Relaxed structures from a DFT study of B at the coincidence interface of Ru(0001) with Ta-terminated WC-type TaN(0001)

They can include metastable forms and reference structures, such as a clean host or a free molecule. Learned potentials proposed many of the starting structures, and made any amorphous part.

A slab (BN39Ru96Ta52), relaxed in r2SCAN with the first 42 atoms held:
188
Lattice="10.8172 0 0 -5.4086 9.368 0 0 0 34.49" pbc="T T F"
N 2.883 0.714 13.628
N 8.751 2.142 13.628
N 0.848 2.871 13.631
N 4.58 6.51 13.628
N -3.352 7.194 13.631
N 2.492 8.67 13.631
N 5.404 9.367 13.605
N 5.805 1.44 13.663
N 3.747 3.616 13.663
N 6.661 4.31 13.663
N -1.231 5.018 13.668
N 1.672 5.795 13.668
N -0.453 7.921 13.668
Ta 4.495 0.215 15.116
Ta 7.492 1 15.118
Ta -0.374 1.65 15.082
Ta 2.523 2.375 15.118
Ta 5.404 3.122 15.115
Ta 8.376 3.787 15.116
Ta 0.52 4.523 15.118
Ta 3.342 5.363 15.116
Ta 6.198 5.991 15.118
Ta -1.757 6.651 15.118
Ta 1.225 7.56 15.118
Ta 4.16 8.221 15.082
Ta -3.798 8.863 15.082
Ru 4.09 2.314 17.349
Ru 6.762 2.387 17.349
Ru 5.362 4.665 17.349
Ru 2.726 0.024 17.378
Ru 1.235 2.34 17.374
Ru 9.427 2.351 17.378
Ru 2.607 4.584 17.386
Ru -2.748 4.813 17.386
Ru 4.06 6.991 17.378
Ru -4.005 7.124 17.374
Ru 0.128 9.337 17.386
Ru 2.757 9.27 17.374
Ru 5.404 9.367 17.368
Ru -0.106 4.707 17.526
Ru 1.378 6.925 17.526
Ru -1.285 7.102 17.526
B -0.422 7.926 5.156
Ta 4.562 0.273 6.46
Ta 7.465 0.941 6.51
Ta -0.42 1.681 6.502
Ta 2.471 2.431 6.508
Ta 5.405 3.139 6.513
Ta 8.302 3.809 6.51
Ta 0.405 4.591 6.512
Ta 3.338 5.274 6.512
Ta 6.222 5.996 6.51
Ta -1.692 6.697 6.461
Ta 1.278 7.438 6.46
Ta 4.192 8.17 6.504
Ta -3.721 8.879 6.506
N 2.885 0.73 7.972
N 5.835 1.454 7.978
N 8.729 2.157 7.963
N 0.826 2.889 7.964
N 3.738 3.611 7.977
N 6.649 4.315 7.977
N -1.247 5.017 7.977
N 1.664 5.745 7.979
N 4.581 6.483 7.973
N -3.35 7.21 7.975
N -0.421 7.926 7.974
N 2.51 8.664 7.972
N -5.407 9.367 7.959
Ta 4.571 0.239 9.353
Ta 7.484 0.959 9.364
Ta -0.419 1.681 9.357
Ta 2.492 2.404 9.366
Ta 5.403 3.121 9.374
Ta 8.318 3.839 9.369
Ta 0.412 4.564 9.368
Ta 3.324 5.287 9.371
Ta 6.24 6.002 9.368
Ta -1.667 6.723 9.354
Ta 1.242 7.447 9.354
Ta 4.157 8.167 9.359
Ta -3.748 8.888 9.358
N 10.815 0 10.787
N 2.91 0.722 10.797
N 5.815 1.438 10.807
N 8.731 2.158 10.798
N 0.83 2.887 10.799
N 3.741 3.606 10.811
N 6.655 4.319 10.811
N -1.25 5.043 10.806
N 1.659 5.771 10.807
N 4.574 6.485 10.802
N -3.328 7.2 10.798
N -0.423 7.924 10.798
N 2.486 8.645 10.797
Ta 4.564 0.237 12.237
Ta 7.478 0.959 12.236
Ta -0.416 1.681 12.221
Ta 2.495 2.406 12.237
Ta 5.404 3.121 12.247
Ta 8.323 3.837 12.241
Ta 0.419 4.568 12.245
Ta 3.326 5.293 12.242
Ta 6.241 6 12.238
Ta -1.668 6.717 12.241
Ta 1.237 7.451 12.241
Ta 4.154 8.169 12.221
Ta -3.749 8.883 12.221
Ru 1.35 0.782 19.501
Ru 4.094 0.776 19.525
Ru 6.78 0.801 19.535
Ru 9.457 0.782 19.501
Ru -0.03 3.121 19.549
Ru 2.704 3.091 19.536
Ru 5.403 3.123 19.513
Ru 8.09 3.162 19.525
Ru 4.025 5.43 19.525
Ru 6.726 5.476 19.535
Ru -2.699 7.829 19.548
Ru 2.712 7.787 19.548
Ru 5.403 7.803 19.501
Ru 1.341 5.42 19.598
Ru -1.393 5.492 19.597
Ru 0.036 7.823 19.597
Ru 2.702 0.01 21.641
Ru 8.117 0 21.64
Ru 10.812 -0.001 21.621
Ru 1.343 2.332 21.64
Ru 4.056 2.337 21.641
Ru 6.756 2.347 21.641
Ru 9.449 2.339 21.641
Ru 5.397 4.681 21.641
Ru 4.059 7.017 21.64
Ru 6.751 7.034 21.64
Ru 5.417 0.015 21.653
Ru -0.018 4.677 21.678
Ru 2.707 4.663 21.653
Ru 8.088 4.686 21.653
Ru -1.356 7.04 21.678
Ru 1.359 7.018 21.677
Ru 1.344 0.778 23.799
Ru 4.052 0.78 23.805
Ru 6.759 0.783 23.807
Ru 9.462 0.781 23.799
Ru -0.008 3.118 23.802
Ru 2.697 3.118 23.807
Ru 5.402 3.123 23.796
Ru 8.107 3.125 23.805
Ru -1.363 5.465 23.807
Ru 1.348 5.461 23.807
Ru 4.048 5.464 23.805
Ru 6.75 5.468 23.807
Ru -2.715 7.811 23.802
Ru -0.004 7.811 23.807
Ru 2.703 7.809 23.802
Ru 5.401 7.81 23.798
Ru 2.697 0.002 25.942
Ru 5.402 0.002 25.942
Ru 10.81 0 25.942
Ru 1.344 2.341 25.941
Ru 4.051 2.343 25.942
Ru 6.752 2.342 25.942
Ru 9.457 2.34 25.942
Ru -0.007 4.682 25.945
Ru 2.699 4.683 25.942
Ru 5.402 4.682 25.942
Ru 8.104 4.683 25.942
Ru -1.36 7.027 25.945
Ru 1.347 7.026 25.946
Ru 4.052 7.026 25.942
Ru 6.754 7.028 25.941
Ru 2.7 9.367 25.941
Ru 1.347 0.782 27.987
Ru 4.053 0.785 27.989
Ru 6.754 0.781 27.989
Ru 9.458 0.781 27.987
Ru -0.008 3.123 27.986
Ru 2.698 3.125 27.989
Ru 5.402 3.123 27.99
Ru 8.103 3.123 27.988
Ru -1.36 5.466 27.986
Ru 1.346 5.463 27.986
Ru 4.053 5.462 27.988
Ru 6.756 5.464 27.989
Ru -2.709 7.808 27.986
Ru -0.004 7.808 27.986
Ru 2.699 7.806 27.986
Ru 5.404 7.806 27.987

A slab (BN39Ru96Ta52), relaxed in r2SCAN with the first 42 atoms held:
188
Lattice="10.8172 0 0 -5.4086 9.368 0 0 0 34.49" pbc="T T F"
N 2.883 0.714 13.628
N 8.751 2.142 13.628
N 0.848 2.871 13.631
N 4.58 6.51 13.628
N -3.352 7.194 13.631
N 2.492 8.67 13.631
N 5.404 9.367 13.605
N 5.805 1.44 13.663
N 3.747 3.616 13.663
N 6.661 4.31 13.663
N -1.231 5.018 13.668
N 1.672 5.795 13.668
N -0.453 7.921 13.668
Ta 4.495 0.215 15.116
Ta 7.492 1 15.118
Ta -0.374 1.65 15.082
Ta 2.523 2.375 15.118
Ta 5.404 3.122 15.115
Ta 8.376 3.787 15.116
Ta 0.52 4.523 15.118
Ta 3.342 5.363 15.116
Ta 6.198 5.991 15.118
Ta -1.757 6.651 15.118
Ta 1.225 7.56 15.118
Ta 4.16 8.221 15.082
Ta -3.798 8.863 15.082
Ru 4.09 2.314 17.349
Ru 6.762 2.387 17.349
Ru 5.362 4.665 17.349
Ru 2.726 0.024 17.378
Ru 1.235 2.34 17.374
Ru 9.427 2.351 17.378
Ru 2.607 4.584 17.386
Ru -2.748 4.813 17.386
Ru 4.06 6.991 17.378
Ru -4.005 7.124 17.374
Ru 0.128 9.337 17.386
Ru 2.757 9.27 17.374
Ru 5.404 9.367 17.368
Ru -0.106 4.707 17.526
Ru 1.378 6.925 17.526
Ru -1.285 7.102 17.526
Ta 4.573 0.239 6.506
Ta 7.483 0.96 6.504
Ta -0.42 1.682 6.5
Ta 2.493 2.402 6.504
Ta 5.405 3.122 6.507
Ta 8.317 3.843 6.506
Ta 0.412 4.564 6.506
Ta 3.324 5.283 6.505
Ta 6.237 6.003 6.504
Ta -1.667 6.724 6.506
Ta 1.243 7.445 6.506
Ta 4.156 8.165 6.5
Ta -3.747 8.886 6.5
N 10.813 -0.001 7.963
N 2.909 0.721 7.968
N 5.819 1.441 7.972
N 8.732 2.161 7.968
N 0.829 2.884 7.968
N 3.742 3.603 7.972
N 6.653 4.321 7.972
N -1.252 5.043 7.973
N 1.66 5.765 7.973
N 4.573 6.484 7.968
N -3.331 7.203 7.968
N -0.421 7.926 7.973
N 2.49 8.647 7.968
Ta 4.571 0.239 9.365
Ta 7.483 0.96 9.362
Ta -0.419 1.681 9.356
Ta 2.493 2.403 9.362
Ta 5.405 3.122 9.367
Ta 8.318 3.841 9.365
Ta 0.413 4.564 9.366
Ta 3.325 5.285 9.365
Ta 6.238 6.003 9.362
Ta -1.668 6.723 9.366
Ta 1.242 7.446 9.366
Ta 4.156 8.166 9.356
Ta -3.748 8.886 9.356
N 10.813 -0.001 10.786
N 2.908 0.721 10.797
N 5.817 1.44 10.807
N 8.732 2.16 10.797
N 0.832 2.886 10.798
N 3.742 3.606 10.806
N 6.655 4.32 10.807
N -1.249 5.042 10.807
N 1.66 5.768 10.807
N 4.574 6.484 10.797
N -3.33 7.2 10.798
N -0.423 7.924 10.807
N 2.487 8.648 10.798
Ta 4.564 0.237 12.241
Ta 7.479 0.96 12.236
Ta -0.416 1.681 12.221
Ta 2.495 2.406 12.236
Ta 5.404 3.122 12.245
Ta 8.324 3.837 12.241
Ta 0.42 4.567 12.245
Ta 3.326 5.293 12.241
Ta 6.24 6 12.236
Ta -1.669 6.717 12.246
Ta 1.237 7.451 12.246
Ta 4.154 8.169 12.221
Ta -3.75 8.883 12.221
Ru 1.352 0.782 19.507
Ru 4.095 0.776 19.525
Ru 6.783 0.801 19.535
Ru 9.458 0.783 19.507
Ru -0.028 3.12 19.548
Ru 2.706 3.09 19.536
Ru 5.405 3.123 19.51
Ru 8.092 3.161 19.525
Ru 4.027 5.43 19.526
Ru 6.727 5.476 19.536
Ru -2.698 7.829 19.547
Ru 2.715 7.787 19.547
Ru 5.404 7.802 19.507
Ru 1.343 5.42 19.596
Ru -1.392 5.492 19.596
Ru 0.038 7.824 19.596
Ru 2.706 0.01 21.646
Ru 8.121 0.002 21.646
Ru 1.347 2.331 21.646
Ru 4.059 2.336 21.641
Ru 6.76 2.347 21.641
Ru 9.451 2.338 21.646
Ru 5.4 4.681 21.641
Ru 4.063 7.016 21.646
Ru 6.752 7.032 21.645
Ru 5.407 9.367 21.62
Ru 5.42 0.016 21.651
Ru -0.015 4.676 21.674
Ru 2.712 4.663 21.651
Ru 8.089 4.685 21.651
Ru -1.353 7.039 21.674
Ru 1.362 7.017 21.673
Ru 1.348 0.778 23.809
Ru 4.056 0.78 23.806
Ru 6.764 0.783 23.809
Ru 9.467 0.78 23.808
Ru -0.003 3.118 23.789
Ru 2.703 3.118 23.809
Ru 5.407 3.123 23.797
Ru 8.111 3.124 23.807
Ru -1.358 5.465 23.799
Ru 1.352 5.461 23.799
Ru 4.053 5.464 23.807
Ru 6.755 5.468 23.808
Ru -2.709 7.811 23.789
Ru 0.001 7.809 23.799
Ru 2.707 7.807 23.789
Ru 5.406 7.81 23.808
Ru 5.407 0 25.936
Ru 10.816 -0.001 25.942
Ru -1.352 2.344 25.942
Ru 1.347 2.345 25.942
Ru 4.054 2.341 25.943
Ru 6.76 2.34 25.943
Ru -0.002 4.687 25.946
Ru 2.704 4.683 25.937
Ru 5.408 4.685 25.942
Ru 8.111 4.683 25.937
Ru -4.052 7.027 25.941
Ru -1.349 7.024 25.945
Ru 1.348 7.023 25.945
Ru 4.052 7.026 25.943
Ru -2.703 9.364 25.942
Ru 2.703 9.361 25.942
Ru 1.445 0.834 28.044
Ru 4.056 0.783 27.991
Ru 6.762 0.777 27.992
Ru 9.371 0.835 28.046
Ru 2.701 3.123 27.993
Ru 5.408 3.123 27.984
Ru 8.112 3.12 27.991
Ru -0.002 3.16 27.986
Ru -1.355 5.464 27.984
Ru 1.353 5.462 27.985
Ru 4.059 5.464 27.991
Ru 6.763 5.467 27.992
Ru 5.41 7.698 28.045
Ru -2.671 7.788 27.986
Ru 0.002 7.809 27.985
Ru 2.672 7.786 27.986
B 10.816 -0.001 29.161

A slab (N39Ru96Ta52), relaxed in r2SCAN with the first 42 atoms held:
187
Lattice="10.8172 0 0 -5.4086 9.368 0 0 0 34.49" pbc="T T F"
N 2.883 0.714 13.628
N 8.751 2.142 13.628
N 0.848 2.871 13.631
N 4.58 6.51 13.628
N -3.352 7.194 13.631
N 2.492 8.67 13.631
N 5.404 9.367 13.605
N 5.805 1.44 13.663
N 3.747 3.616 13.663
N 6.661 4.31 13.663
N -1.231 5.018 13.668
N 1.672 5.795 13.668
N -0.453 7.921 13.668
Ta 4.495 0.215 15.116
Ta 7.492 1 15.118
Ta -0.374 1.65 15.082
Ta 2.523 2.375 15.118
Ta 5.404 3.122 15.115
Ta 8.376 3.787 15.116
Ta 0.52 4.523 15.118
Ta 3.342 5.363 15.116
Ta 6.198 5.991 15.118
Ta -1.757 6.651 15.118
Ta 1.225 7.56 15.118
Ta 4.16 8.221 15.082
Ta -3.798 8.863 15.082
Ru 4.09 2.314 17.349
Ru 6.762 2.387 17.349
Ru 5.362 4.665 17.349
Ru 2.726 0.024 17.378
Ru 1.235 2.34 17.374
Ru 9.427 2.351 17.378
Ru 2.607 4.584 17.386
Ru -2.748 4.813 17.386
Ru 4.06 6.991 17.378
Ru -4.005 7.124 17.374
Ru 0.128 9.337 17.386
Ru 2.757 9.27 17.374
Ru 5.404 9.367 17.368
Ru -0.106 4.707 17.526
Ru 1.378 6.925 17.526
Ru -1.285 7.102 17.526
Ta 4.573 0.239 6.505
Ta 7.483 0.96 6.504
Ta -0.42 1.682 6.5
Ta 2.494 2.402 6.504
Ta 5.405 3.122 6.507
Ta 8.317 3.842 6.505
Ta 0.412 4.564 6.506
Ta 3.324 5.284 6.505
Ta 6.237 6.003 6.504
Ta -1.667 6.724 6.506
Ta 1.243 7.445 6.506
Ta 4.155 8.165 6.5
Ta -3.747 8.886 6.5
N 10.813 -0.001 7.963
N 2.909 0.721 7.968
N 5.819 1.441 7.972
N 8.732 2.162 7.968
N 0.829 2.884 7.968
N 3.741 3.603 7.972
N 6.653 4.322 7.972
N -1.252 5.043 7.972
N 1.66 5.765 7.972
N 4.573 6.484 7.968
N -3.331 7.204 7.968
N -0.421 7.926 7.972
N 2.49 8.647 7.968
Ta 4.571 0.239 9.365
Ta 7.483 0.96 9.362
Ta -0.419 1.681 9.356
Ta 2.493 2.403 9.362
Ta 5.405 3.122 9.367
Ta 8.318 3.841 9.365
Ta 0.413 4.564 9.366
Ta 3.325 5.285 9.365
Ta 6.238 6.003 9.362
Ta -1.668 6.723 9.366
Ta 1.242 7.446 9.366
Ta 4.156 8.166 9.356
Ta -3.748 8.886 9.356
N 10.813 -0.001 10.786
N 2.908 0.721 10.797
N 5.817 1.44 10.806
N 8.732 2.16 10.797
N 0.832 2.886 10.798
N 3.742 3.606 10.806
N 6.655 4.32 10.806
N -1.249 5.042 10.807
N 1.66 5.768 10.807
N 4.574 6.484 10.797
N -3.33 7.2 10.798
N -0.423 7.924 10.807
N 2.487 8.648 10.798
Ta 4.564 0.237 12.241
Ta 7.479 0.96 12.236
Ta -0.416 1.681 12.221
Ta 2.495 2.406 12.236
Ta 5.404 3.122 12.245
Ta 8.324 3.837 12.241
Ta 0.42 4.567 12.245
Ta 3.326 5.293 12.241
Ta 6.24 6 12.236
Ta -1.669 6.717 12.245
Ta 1.237 7.451 12.245
Ta 4.154 8.169 12.221
Ta -3.75 8.883 12.221
Ru 1.35 0.782 19.501
Ru 4.095 0.776 19.524
Ru 6.781 0.8 19.535
Ru 9.457 0.782 19.501
Ru -0.029 3.121 19.548
Ru 2.705 3.091 19.535
Ru 5.404 3.123 19.513
Ru 8.091 3.162 19.525
Ru 4.026 5.43 19.525
Ru 6.726 5.476 19.535
Ru -2.699 7.828 19.548
Ru 2.713 7.787 19.548
Ru 5.403 7.803 19.501
Ru 1.341 5.42 19.597
Ru -1.393 5.492 19.597
Ru 0.036 7.823 19.597
Ru 2.704 0.01 21.64
Ru 8.119 0 21.64
Ru 1.344 2.332 21.64
Ru 4.057 2.337 21.641
Ru 6.758 2.347 21.641
Ru 9.45 2.338 21.64
Ru 5.399 4.681 21.64
Ru 4.061 7.017 21.64
Ru 6.752 7.033 21.639
Ru 5.405 9.367 21.621
Ru 5.418 0.015 21.652
Ru -0.016 4.677 21.678
Ru 2.708 4.663 21.652
Ru 8.089 4.686 21.653
Ru -1.355 7.039 21.678
Ru 1.36 7.018 21.677
Ru 1.346 0.778 23.798
Ru 4.054 0.78 23.804
Ru 6.761 0.783 23.807
Ru 9.464 0.781 23.798
Ru -0.006 3.117 23.802
Ru 2.699 3.118 23.806
Ru 5.404 3.123 23.796
Ru 8.108 3.125 23.805
Ru -1.361 5.465 23.806
Ru 1.35 5.461 23.806
Ru 4.05 5.464 23.805
Ru 6.752 5.468 23.806
Ru -2.713 7.81 23.802
Ru -0.002 7.811 23.806
Ru 2.705 7.808 23.802
Ru 5.402 7.809 23.798
Ru 2.699 0.001 25.942
Ru 5.404 0.002 25.942
Ru 10.813 -0.001 25.942
Ru 1.346 2.34 25.94
Ru 4.053 2.343 25.941
Ru 6.754 2.342 25.941
Ru 9.459 2.34 25.942
Ru -0.005 4.682 25.945
Ru 2.701 4.683 25.942
Ru 5.405 4.682 25.941
Ru 8.106 4.683 25.942
Ru -1.358 7.027 25.945
Ru 1.349 7.026 25.945
Ru 4.054 7.026 25.942
Ru 6.756 7.028 25.94
Ru 2.702 9.367 25.941
Ru 1.349 0.782 27.986
Ru 4.055 0.784 27.988
Ru 6.756 0.78 27.989
Ru 9.461 0.78 27.987
Ru -0.006 3.123 27.985
Ru 2.7 3.124 27.988
Ru 5.404 3.123 27.989
Ru 8.105 3.122 27.988
Ru -1.358 5.466 27.985
Ru 1.349 5.462 27.985
Ru 4.055 5.462 27.988
Ru 6.759 5.464 27.989
Ru -2.707 7.808 27.986
Ru -0.001 7.808 27.985
Ru 2.701 7.805 27.985
Ru 5.406 7.805 27.987
